Relaxed structures from a DFT study of Sc(cyclo[CCHCHCHCH])Cp adsorbed on Sc/Si-terminated ScSi(010) (axes c < a < b)

They can include metastable forms and reference structures, such as a clean host or a free molecule. Learned potentials proposed many of the starting structures, and made any amorphous part.

A slab (C10H9Sc45Si44), relaxed in rev-vdW-DF2 with the first 44 atoms held:
108
Lattice="13.552 0 0 -4.034 11.804 0 0 0 25" pbc="T T F"
Sc 0.741 0.536 6
Sc 8.998 1.61 6
Sc 3.703 2.683 6
Sc 11.96 3.756 6
Sc 6.666 4.829 6
Sc 1.371 5.902 6
Sc 9.628 6.975 6
Sc 4.334 8.048 6
Sc -0.961 9.121 6
Sc 7.296 10.194 6
Sc 2.001 11.267 6
Si 3.388 0 6.562
Si 11.645 1.073 6.562
Si 6.35 2.146 6.562
Si 1.056 3.219 6.562
Si 9.313 4.292 6.562
Si 4.018 5.365 6.562
Si -1.276 6.439 6.562
Si 6.981 7.512 6.562
Si 1.686 8.585 6.562
Si 9.943 9.658 6.562
Si 4.649 10.731 6.562
Si 10.164 0 8.182
Si 4.869 1.073 8.182
Si -0.425 2.146 8.182
Si 7.832 3.219 8.182
Si 2.537 4.292 8.182
Si 10.794 5.365 8.182
Si 5.5 6.439 8.182
Si 0.205 7.512 8.182
Si 8.462 8.585 8.182
Si 3.167 9.658 8.182
Si -2.127 10.731 8.182
Sc 7.517 0.536 8.744
Sc 2.222 1.61 8.744
Sc 10.479 2.683 8.744
Sc 5.184 3.756 8.744
Sc -0.11 4.829 8.744
Sc 8.147 5.902 8.744
Sc 2.852 6.975 8.744
Sc -2.442 8.048 8.744
Sc 5.815 9.121 8.744
Sc 0.52 10.194 8.744
Sc 8.777 11.267 8.744
Sc 10.149 0 10.94
Sc -0.448 2.158 10.905
Sc 7.828 3.222 10.942
Sc 2.546 4.294 10.919
Sc 10.79 5.362 10.939
Sc 5.513 6.435 10.941
Sc 0.216 7.509 10.94
Sc 3.182 9.662 10.945
Sc 4.858 1.062 10.956
Sc 8.479 8.587 10.959
Sc -2.124 10.724 10.956
Si 7.495 0.532 11.509
Si 2.215 1.621 11.48
Si 10.467 2.684 11.493
Si 5.182 3.746 11.501
Si -0.112 4.826 11.481
Si 8.164 5.913 11.509
Si 2.872 6.978 11.484
Si -2.435 8.034 11.519
Si 5.832 9.12 11.504
Si 0.536 10.189 11.518
Si 8.761 11.27 11.484
Si 0.676 0.619 13.044
Si 1.404 5.867 13.069
Si -0.909 9.057 13.112
Si 8.985 1.614 13.168
Si 3.688 2.653 13.169
Si 11.958 3.76 13.153
Si 6.669 4.825 13.17
Si 9.646 6.993 13.203
Si 4.35 8.038 13.17
Si 7.323 10.199 13.179
Si 1.983 11.262 13.204
Sc 11.632 1.087 13.564
Sc 6.34 2.142 13.582
Sc 1.046 3.229 13.554
Sc 9.318 4.3 13.575
Sc 4.018 5.348 13.559
Sc -1.232 6.425 13.647
Sc 6.997 7.512 13.583
Sc 1.698 8.547 13.643
Sc 4.651 10.729 13.572
Sc 10.085 9.783 13.699
Sc -0.812 11.713 13.696
C -2.228 10.87 15.325
H -0.127 5.75 15.476
H 2.005 7.282 15.452
H 3.65 0.28 15.9
Sc -0.836 8.979 15.906
H 9.622 9.469 15.911
C -0.097 6.712 16.03
C 1.09 7.57 16.013
C -3.008 10.022 16.175
C -1.182 11.365 16.168
C -0.756 6.939 17.283
C 1.106 8.283 17.258
C -2.448 9.984 17.485
C -1.306 10.824 17.481
H -1.676 6.455 17.609
H 1.86 9.009 17.56
C -0.014 7.887 18.02
H -2.841 9.434 18.339
H -0.66 11.04 18.33
H -0.292 8.292 18.991

A slab (C10H9Sc45Si44), relaxed in rev-vdW-DF2 with the first 44 atoms held:
108
Lattice="13.552 0 0 -4.034 11.804 0 0 0 25" pbc="T T F"
Sc 0.741 0.536 6
Sc 8.998 1.61 6
Sc 3.703 2.683 6
Sc 11.96 3.756 6
Sc 6.666 4.829 6
Sc 1.371 5.902 6
Sc 9.628 6.975 6
Sc 4.334 8.048 6
Sc -0.961 9.121 6
Sc 7.296 10.194 6
Sc 2.001 11.267 6
Si 3.388 0 6.562
Si 11.645 1.073 6.562
Si 6.35 2.146 6.562
Si 1.056 3.219 6.562
Si 9.313 4.292 6.562
Si 4.018 5.365 6.562
Si -1.276 6.439 6.562
Si 6.981 7.512 6.562
Si 1.686 8.585 6.562
Si 9.943 9.658 6.562
Si 4.649 10.731 6.562
Si 10.164 0 8.182
Si 4.869 1.073 8.182
Si -0.425 2.146 8.182
Si 7.832 3.219 8.182
Si 2.537 4.292 8.182
Si 10.794 5.365 8.182
Si 5.5 6.439 8.182
Si 0.205 7.512 8.182
Si 8.462 8.585 8.182
Si 3.167 9.658 8.182
Si -2.127 10.731 8.182
Sc 7.517 0.536 8.744
Sc 2.222 1.61 8.744
Sc 10.479 2.683 8.744
Sc 5.184 3.756 8.744
Sc -0.11 4.829 8.744
Sc 8.147 5.902 8.744
Sc 2.852 6.975 8.744
Sc -2.442 8.048 8.744
Sc 5.815 9.121 8.744
Sc 0.52 10.194 8.744
Sc 8.777 11.267 8.744
Sc 10.171 -0.001 10.925
Sc 4.866 1.069 10.94
Sc -0.421 2.144 10.94
Sc 7.829 3.223 10.949
Sc 2.538 4.288 10.945
Sc 10.797 5.371 10.939
Sc 0.198 7.515 10.935
Sc 8.466 8.585 10.941
Sc 3.161 9.662 10.921
Sc -2.127 10.729 10.941
Sc 5.502 6.43 10.959
Si 7.515 0.535 11.488
Si 2.23 1.612 11.5
Si 10.486 2.687 11.486
Si 5.186 3.747 11.526
Si -0.113 4.829 11.491
Si 8.148 5.902 11.515
Si 2.846 6.976 11.496
Si -2.45 8.045 11.499
Si 5.813 9.121 11.485
Si 0.52 10.195 11.497
Si 8.778 11.263 11.497
Si 9.02 1.584 13.086
Si 1.358 5.906 13.144
Si 4.317 8.081 13.09
Si 0.743 0.533 13.167
Si 3.705 2.677 13.179
Si 11.959 3.753 13.166
Si 6.672 4.817 13.159
Si 9.627 6.977 13.179
Si -0.96 9.121 13.167
Si 7.293 10.178 13.162
Si 2.005 11.275 13.164
Sc 11.644 1.064 13.559
Sc 6.384 2.158 13.644
Sc 1.054 3.219 13.571
Sc 9.301 4.285 13.628
Sc -1.28 6.439 13.569
Sc 1.691 8.59 13.573
Sc 9.943 9.656 13.573
Sc 4.649 10.73 13.556
Sc -0.643 11.802 13.573
Sc 4.018 5.404 13.707
Sc 6.955 7.478 13.656
H 9.635 3.075 15.418
H 7.488 1.584 15.51
H 5.888 8.032 15.489
C 4.721 6.105 15.716
C 8.734 3.393 15.987
Sc 6.764 4.856 15.951
C 5.793 7.051 16
C 7.548 2.548 16.053
C 4.596 5.353 16.927
H 3.912 4.514 17.075
C 8.8 4.118 17.22
C 6.926 2.796 17.316
C 6.262 6.869 17.344
H 9.573 4.837 17.488
H 6.016 2.321 17.679
C 5.503 5.828 17.914
H 7.029 7.455 17.85
C 7.707 3.742 18.022
H 5.598 5.456 18.933
H 7.483 4.141 19.008

A slab (C10H9Sc45Si44), relaxed in rev-vdW-DF2 with the first 44 atoms held:
108
Lattice="13.552 0 0 -4.034 11.804 0 0 0 25" pbc="T T F"
Sc 0.741 0.536 6
Sc 8.998 1.61 6
Sc 3.703 2.683 6
Sc 11.96 3.756 6
Sc 6.666 4.829 6
Sc 1.371 5.902 6
Sc 9.628 6.975 6
Sc 4.334 8.048 6
Sc -0.961 9.121 6
Sc 7.296 10.194 6
Sc 2.001 11.267 6
Si 3.388 0 6.562
Si 11.645 1.073 6.562
Si 6.35 2.146 6.562
Si 1.056 3.219 6.562
Si 9.313 4.292 6.562
Si 4.018 5.365 6.562
Si -1.276 6.439 6.562
Si 6.981 7.512 6.562
Si 1.686 8.585 6.562
Si 9.943 9.658 6.562
Si 4.649 10.731 6.562
Si 10.164 0 8.182
Si 4.869 1.073 8.182
Si -0.425 2.146 8.182
Si 7.832 3.219 8.182
Si 2.537 4.292 8.182
Si 10.794 5.365 8.182
Si 5.5 6.439 8.182
Si 0.205 7.512 8.182
Si 8.462 8.585 8.182
Si 3.167 9.658 8.182
Si -2.127 10.731 8.182
Sc 7.517 0.536 8.744
Sc 2.222 1.61 8.744
Sc 10.479 2.683 8.744
Sc 5.184 3.756 8.744
Sc -0.11 4.829 8.744
Sc 8.147 5.902 8.744
Sc 2.852 6.975 8.744
Sc -2.442 8.048 8.744
Sc 5.815 9.121 8.744
Sc 0.52 10.194 8.744
Sc 8.777 11.267 8.744
Sc 4.855 1.069 10.945
Sc 7.821 3.222 10.94
Sc 2.525 4.296 10.941
Sc 10.8 5.37 10.939
Sc 5.491 6.437 10.919
Sc 0.209 7.509 10.942
Sc 8.485 8.573 10.905
Sc -2.112 10.732 10.94
Sc 10.161 0.007 10.956
Sc -0.441 2.144 10.958
Sc 3.179 9.669 10.956
Si 7.502 0.542 11.519
Si 2.207 1.611 11.504
Si 10.473 2.697 11.518
Si 5.166 3.752 11.484
Si -0.126 4.818 11.509
Si 8.15 5.905 11.48
Si 2.855 6.985 11.501
Si -2.429 8.047 11.493
Si 5.822 9.11 11.48
Si 0.543 10.199 11.51
Si 8.794 11.265 11.484
Si 7.361 10.112 13.043
Si 8.948 1.674 13.112
Si 6.633 4.864 13.069
Si 0.715 0.532 13.179
Si 3.688 2.693 13.171
Si 11.944 3.738 13.203
Si 1.368 5.906 13.17
Si 9.632 6.971 13.153
Si 4.35 8.078 13.169
Si -0.948 9.117 13.168
Si 2.021 11.273 13.205
Sc 3.387 0.002 13.572
Sc 6.341 2.185 13.645
Sc 1.041 3.219 13.583
Sc 9.27 4.307 13.645
Sc 4.019 5.383 13.56
Sc -1.281 6.431 13.574
Sc 6.991 7.502 13.554
Sc 1.698 8.589 13.582
Sc 9.958 9.644 13.564
Sc 11.506 0.948 13.698
Sc 4.816 10.823 13.699
C 6.234 11.665 15.325
H 6.039 3.448 15.461
H 8.167 4.986 15.467
H 11.978 1.255 15.906
Sc 8.884 1.758 15.906
H 4.385 10.461 15.907
C 6.958 3.166 16.019
C 8.145 4.025 16.023
C 11.053 0.708 16.172
C 5.188 11.176 16.172
C 6.952 2.46 17.268
C 8.813 3.806 17.273
C 10.496 0.751 17.484
C 5.317 11.719 17.484
H 6.2 1.736 17.579
H 9.734 4.292 17.59
C 8.076 2.861 18.02
H 10.893 1.302 18.334
H 4.672 11.509 18.335
H 8.362 2.462 18.991
